Relaxed structures: Pna21 MgSiN2(100) on P63/mmc MoTe2(0001)

3 cells of MgSiN2(100) on 8 of MoTe2(0001), with [010] along [1-100]; the film is strained by −4.7% and −5.0% in the plane and +3.7% along its normal. The learned potential PET-MAD placed the film on the substrate, for up to three pairs of terminations. DFT then relaxed up to 6 Å on each side of the interface, with the rest of the substrate held and the rest of the film rigid, and the same atoms of each slab alone.

The interface (42 Mg, 32 Mo, 84 N, 42 Si and 64 Te atoms), relaxed in r2SCAN+rVV10:
264
Lattice="0 6.1415 0 -14.1833 0 0 0 0 60.48" pbc="T T F"
Te -12.415 1.024 7.601
Te -8.869 1.024 7.601
Te -5.324 1.024 7.601
Te -1.778 1.024 7.601
Te -10.642 4.094 7.601
Te -7.097 4.094 7.601
Te -3.551 4.094 7.601
Te -0.005 4.094 7.601
Mo -10.644 2.048 9.391
Mo -7.099 2.048 9.391
Mo -3.553 2.048 9.391
Mo -0.007 2.048 9.391
Mo -12.417 5.119 9.391
Mo -8.871 5.119 9.391
Mo -5.326 5.119 9.391
Mo -1.78 5.119 9.391
Te -12.416 1.024 11.185
Te -8.87 1.024 11.185
Te -5.325 1.024 11.185
Te -1.779 1.024 11.185
Te -10.643 4.094 11.185
Te -7.098 4.094 11.185
Te -3.552 4.094 11.185
Te -0.006 4.094 11.185
Te -10.637 2.047 14.663
Te -7.092 2.047 14.663
Te -3.546 2.047 14.663
Te 0 2.047 14.663
Te -12.41 5.118 14.663
Te -8.865 5.118 14.663
Te -5.319 5.118 14.663
Te -1.773 5.118 14.663
Mo -12.41 1.024 16.458
Mo -8.865 1.024 16.458
Mo -5.319 1.024 16.458
Mo -1.773 1.024 16.458
Mo -10.637 4.094 16.458
Mo -7.092 4.094 16.458
Mo -3.546 4.094 16.458
Mo 0 4.094 16.458
Te -10.637 2.047 18.253
Te -7.092 2.047 18.253
Te -3.546 2.047 18.253
Te 0 2.047 18.253
Te -12.41 5.118 18.253
Te -8.865 5.118 18.253
Te -5.319 5.118 18.253
Te -1.773 5.118 18.253
Te -12.41 1.024 21.782
Te -8.865 1.024 21.782
Te -5.319 1.024 21.782
Te -1.773 1.024 21.782
Te -10.637 4.094 21.782
Te -7.092 4.094 21.782
Te -3.546 4.094 21.782
Te 0 4.094 21.782
Mo -10.637 2.047 23.578
Mo -7.092 2.047 23.578
Mo -3.546 2.047 23.578
Mo 0 2.047 23.578
Mo -12.41 5.118 23.578
Mo -8.865 5.118 23.578
Mo -5.319 5.118 23.578
Mo -1.773 5.118 23.578
Te -12.41 1.024 25.373
Te -8.865 1.024 25.373
Te -5.319 1.024 25.373
Te -1.773 1.024 25.373
Te -10.637 4.094 25.373
Te -7.092 4.094 25.373
Te -3.546 4.094 25.373
Te 0 4.094 25.373
Te -14.176 2.052 28.844
Te -3.553 2.055 28.848
Te -12.4 5.115 28.846
Te -1.772 5.119 28.846
Te -10.628 2.034 28.877
Te -7.096 2.03 28.873
Te -8.864 5.122 28.858
Te -5.325 5.127 28.854
Mo -12.424 1.009 30.649
Mo -1.773 1.031 30.626
Mo -14.173 4.104 30.64
Mo -10.633 4.095 30.646
Mo -7.095 4.087 30.636
Mo -3.551 4.103 30.642
Mo -8.86 1.005 30.685
Mo -5.305 1.027 30.662
Te -10.665 2.041 32.447
Te -3.52 2.064 32.441
Te -0.007 2.056 32.42
Te -5.33 5.117 32.43
Te -1.772 5.119 32.418
Te -7.077 2.047 32.468
Te -12.405 5.11 32.45
Te -8.855 5.101 32.45
N -13.809 0.343 35.242
N -4.3 0.348 35.25
Mg -11.144 0.499 35.185
Mg -6.349 0.5 35.175
Mg -1.688 0.462 35.191
N -9.108 0.348 35.253
N -14.052 3.661 35.523
N -9.332 3.66 35.523
N -4.593 3.661 35.53
Si -10.927 3.543 35.829
Si -6.191 3.543 35.82
Si -1.459 3.545 35.849
N -11.717 4.945 36.141
N -6.988 4.95 36.099
N -2.256 4.933 36.181
Si -13.44 5.142 36.17
Si -8.717 5.146 36.159
Si -3.976 5.139 36.184
Mg -13.496 1.928 36.335
Mg -8.752 1.931 36.323
Mg -4.014 1.938 36.34
N -11.468 2.128 36.54
N -6.723 2.125 36.534
N -1.988 2.115 36.534
N -13.793 5.181 37.957
N -9.054 5.178 37.951
N -4.361 5.185 37.956
Mg -11.126 5.038 38.113
Mg -6.429 5.036 38.1
Mg -1.667 5.035 38.136
N -14.064 1.813 38.306
N -9.335 1.813 38.294
N -4.607 1.818 38.3
Si -11.025 1.965 38.25
Si -6.296 1.967 38.253
Si -1.571 1.961 38.257
N -11.709 0.581 38.923
N -6.982 0.584 38.922
N -2.261 0.58 38.924
Si -13.408 0.4 38.983
Si -8.681 0.403 38.98
Si -3.962 0.401 38.982
Mg -13.486 3.533 39.113
Mg -8.767 3.53 39.113
Mg -4.043 3.54 39.113
N -11.44 3.335 39.245
N -6.718 3.336 39.244
N -1.993 3.331 39.247
N -13.808 0.258 40.699
N -9.08 0.258 40.699
N -4.353 0.258 40.699
Mg -11.127 0.462 40.827
Mg -6.4 0.462 40.827
Mg -1.672 0.462 40.827
Si -11.039 3.485 40.952
Si -6.311 3.485 40.952
Si -1.584 3.485 40.952
N -14.074 3.645 41.041
N -9.346 3.645 41.041
N -4.618 3.645 41.041
N -11.71 4.884 41.634
N -6.982 4.884 41.634
N -2.255 4.884 41.634
Si -13.403 5.044 41.724
Si -8.675 5.044 41.724
Si -3.947 5.044 41.724
Mg -13.493 1.926 41.85
Mg -8.765 1.926 41.85
Mg -4.037 1.926 41.85
N -11.444 2.13 41.977
N -6.717 2.13 41.977
N -1.989 2.13 41.977
N -13.807 5.202 43.425
N -9.08 5.202 43.425
N -4.352 5.202 43.425
Mg -11.127 4.998 43.554
Mg -6.399 4.998 43.554
Mg -1.672 4.998 43.554
Si -11.039 1.974 43.679
Si -6.311 1.974 43.679
Si -1.583 1.974 43.679
N -14.075 1.813 43.768
N -9.347 1.813 43.768
N -4.619 1.813 43.768
N -11.709 0.575 44.362
N -6.981 0.575 44.362
N -2.254 0.575 44.362
Si -13.402 0.415 44.452
Si -8.674 0.415 44.452
Si -3.947 0.415 44.452
Mg -13.492 3.533 44.576
Mg -8.764 3.533 44.576
Mg -4.036 3.533 44.576
N -11.444 3.33 44.703
N -6.716 3.33 44.703
N -1.988 3.33 44.703
N -13.808 0.258 46.153
N -9.08 0.258 46.153
N -4.353 0.258 46.153
Mg -11.127 0.462 46.281
Mg -6.4 0.462 46.281
Mg -1.672 0.462 46.281
Si -11.039 3.485 46.405
Si -6.311 3.485 46.405
Si -1.584 3.485 46.405
N -14.074 3.645 46.495
N -9.346 3.645 46.495
N -4.618 3.645 46.495
N -11.71 4.884 47.088
N -6.982 4.884 47.088
N -2.255 4.884 47.088
Si -13.403 5.044 47.178
Si -8.675 5.044 47.178
Si -3.947 5.044 47.178
Mg -13.493 1.926 47.304
Mg -8.765 1.926 47.304
Mg -4.037 1.926 47.304
N -11.444 2.13 47.431
N -6.717 2.13 47.431
N -1.989 2.13 47.431
N -13.809 5.198 48.88
N -9.081 5.198 48.88
N -4.353 5.198 48.88
Mg -11.127 4.991 49.011
Mg -6.399 4.991 49.011
Mg -1.671 4.991 49.011
Si -11.05 1.987 49.144
Si -6.322 1.987 49.144
Si -1.594 1.987 49.144
N -14.08 1.806 49.201
N -9.352 1.806 49.201
N -4.624 1.806 49.201
N -11.696 0.57 49.82
N -6.969 0.57 49.82
N -2.241 0.57 49.82
Si -13.384 0.427 49.863
Si -8.656 0.427 49.863
Si -3.928 0.427 49.863
Mg -13.503 3.492 49.996
Mg -8.775 3.492 49.996
Mg -4.048 3.492 49.996
N -11.432 3.348 50.172
N -6.704 3.348 50.172
N -1.976 3.348 50.172
N -13.813 0.268 51.584
N -9.085 0.268 51.584
N -4.358 0.268 51.584
Mg -11.112 0.461 51.792
Mg -6.384 0.461 51.792
Mg -1.657 0.461 51.792
Si -11.072 3.38 51.968
Si -6.345 3.38 51.968
Si -1.617 3.38 51.968
N -14.074 3.589 51.982
N -9.346 3.589 51.982
N -4.619 3.589 51.982
Si -13.264 4.981 52.252
Si -8.536 4.981 52.252
Si -3.809 4.981 52.252
N -11.684 4.871 52.604
N -6.956 4.871 52.604
N -2.228 4.871 52.604
Mg -13.455 1.911 52.901
Mg -8.728 1.911 52.901
Mg -4 1.911 52.901
N -11.423 2.038 52.885
N -6.695 2.038 52.885
N -1.967 2.038 52.885

The strained slab of Pna21 MgSiN2(100) alone (42 Mg, 84 N and 42 Si atoms), relaxed in r2SCAN+rVV10:
168
Lattice="0 6.1415 0 -14.1833 0 0 0 0 30.72" pbc="T T F"
N -13.791 0.352 6.523
N -9.062 0.352 6.523
N -4.336 0.351 6.523
Mg -11.097 0.478 6.516
Mg -6.37 0.478 6.516
Mg -1.641 0.478 6.516
N -14.049 3.659 6.817
N -9.321 3.659 6.817
N -4.594 3.659 6.817
Si -6.176 3.55 7.159
Si -10.904 3.55 7.159
Si -1.448 3.55 7.159
N -11.712 4.943 7.44
N -6.985 4.942 7.44
N -2.257 4.943 7.44
Si -13.438 5.15 7.446
Si -8.71 5.15 7.446
Si -3.982 5.15 7.446
Mg -13.477 1.929 7.621
Mg -8.749 1.929 7.621
Mg -4.021 1.929 7.621
N -11.453 2.122 7.834
N -6.725 2.122 7.834
N -1.998 2.122 7.834
N -13.798 5.183 9.245
N -9.07 5.183 9.245
N -4.342 5.183 9.245
Mg -11.136 5.041 9.42
Mg -6.408 5.041 9.42
Mg -1.681 5.041 9.42
N -14.063 1.816 9.594
N -9.335 1.816 9.595
N -4.607 1.816 9.595
Si -11.024 1.965 9.553
Si -6.296 1.965 9.553
Si -1.568 1.965 9.553
N -11.714 0.585 10.221
N -6.986 0.584 10.221
N -2.258 0.585 10.221
Si -13.414 0.401 10.274
Si -8.686 0.401 10.274
Si -3.958 0.401 10.274
Mg -13.494 3.538 10.406
Mg -8.766 3.538 10.406
Mg -4.038 3.537 10.406
N -11.446 3.336 10.541
N -6.718 3.336 10.541
N -1.99 3.336 10.541
N -13.809 0.26 11.994
N -9.082 0.26 11.994
N -4.354 0.26 11.994
Mg -11.129 0.464 12.122
Mg -6.401 0.464 12.122
Mg -1.673 0.464 12.122
Si -11.04 3.487 12.246
Si -6.313 3.487 12.246
Si -1.585 3.487 12.246
N -14.075 3.647 12.336
N -9.347 3.647 12.336
N -4.62 3.647 12.336
N -11.711 4.886 12.929
N -6.984 4.886 12.929
N -2.256 4.886 12.929
Si -13.404 5.046 13.019
Si -8.676 5.046 13.019
Si -3.948 5.046 13.019
Mg -13.494 1.927 13.145
Mg -8.766 1.927 13.145
Mg -4.038 1.927 13.145
N -11.446 2.131 13.273
N -6.718 2.131 13.273
N -1.99 2.131 13.273
N -13.809 5.203 14.72
N -9.081 5.203 14.72
N -4.353 5.203 14.72
Mg -11.128 4.999 14.849
Mg -6.401 4.999 14.849
Mg -1.673 4.999 14.849
Si -11.04 1.975 14.973
Si -6.312 1.975 14.973
Si -1.585 1.975 14.973
N -14.076 1.814 15.063
N -9.348 1.814 15.063
N -4.621 1.814 15.063
Si -13.403 0.417 15.747
Si -8.676 0.417 15.747
Si -3.948 0.417 15.747
N -11.71 0.577 15.657
N -6.983 0.577 15.657
N -2.255 0.577 15.657
Mg -13.493 3.535 15.871
Mg -8.765 3.535 15.871
Mg -4.037 3.535 15.871
N -11.445 3.332 15.998
N -6.717 3.332 15.998
N -1.989 3.332 15.998
N -13.809 0.26 17.448
N -9.082 0.26 17.448
N -4.354 0.26 17.448
Mg -11.129 0.464 17.576
Mg -6.401 0.464 17.576
Mg -1.673 0.464 17.576
Si -11.04 3.487 17.7
Si -6.313 3.487 17.7
Si -1.585 3.487 17.7
N -14.075 3.647 17.79
N -9.347 3.647 17.79
N -4.62 3.647 17.79
N -11.711 4.886 18.383
N -6.984 4.886 18.383
N -2.256 4.886 18.383
Si -13.404 5.046 18.473
Si -8.676 5.046 18.473
Si -3.948 5.046 18.473
Mg -13.494 1.927 18.599
Mg -8.766 1.927 18.599
Mg -4.038 1.927 18.599
N -11.446 2.131 18.726
N -6.718 2.131 18.726
N -1.99 2.131 18.726
N -13.81 5.199 20.175
N -9.082 5.199 20.175
N -4.354 5.199 20.175
Mg -11.128 4.992 20.305
Mg -6.4 4.992 20.305
Mg -1.673 4.992 20.305
Si -11.051 1.989 20.439
Si -6.323 1.989 20.439
Si -1.595 1.989 20.439
N -14.081 1.808 20.496
N -9.353 1.808 20.496
N -4.625 1.808 20.496
N -11.697 0.572 21.115
N -6.97 0.572 21.115
N -2.242 0.572 21.115
Si -13.385 0.428 21.158
Si -8.657 0.428 21.158
Si -3.929 0.428 21.158
Mg -13.504 3.493 21.291
Mg -8.776 3.493 21.291
Mg -4.049 3.493 21.291
N -11.433 3.35 21.466
N -6.705 3.35 21.466
N -1.977 3.35 21.466
N -13.814 0.269 22.878
N -9.087 0.269 22.878
N -4.359 0.269 22.878
Mg -11.113 0.462 23.087
Mg -6.386 0.462 23.087
Mg -1.658 0.462 23.087
Si -11.074 3.382 23.263
Si -6.346 3.382 23.263
Si -1.618 3.382 23.263
N -14.075 3.59 23.277
N -9.347 3.59 23.277
N -4.62 3.59 23.277
Si -13.265 4.983 23.547
Si -8.538 4.983 23.547
Si -3.81 4.983 23.547
N -11.685 4.873 23.899
N -6.957 4.873 23.899
N -2.229 4.873 23.899
Mg -13.457 1.912 24.196
Mg -8.729 1.912 24.196
Mg -4.001 1.912 24.196
N -11.424 2.039 24.18
N -6.696 2.039 24.18
N -1.969 2.039 24.18
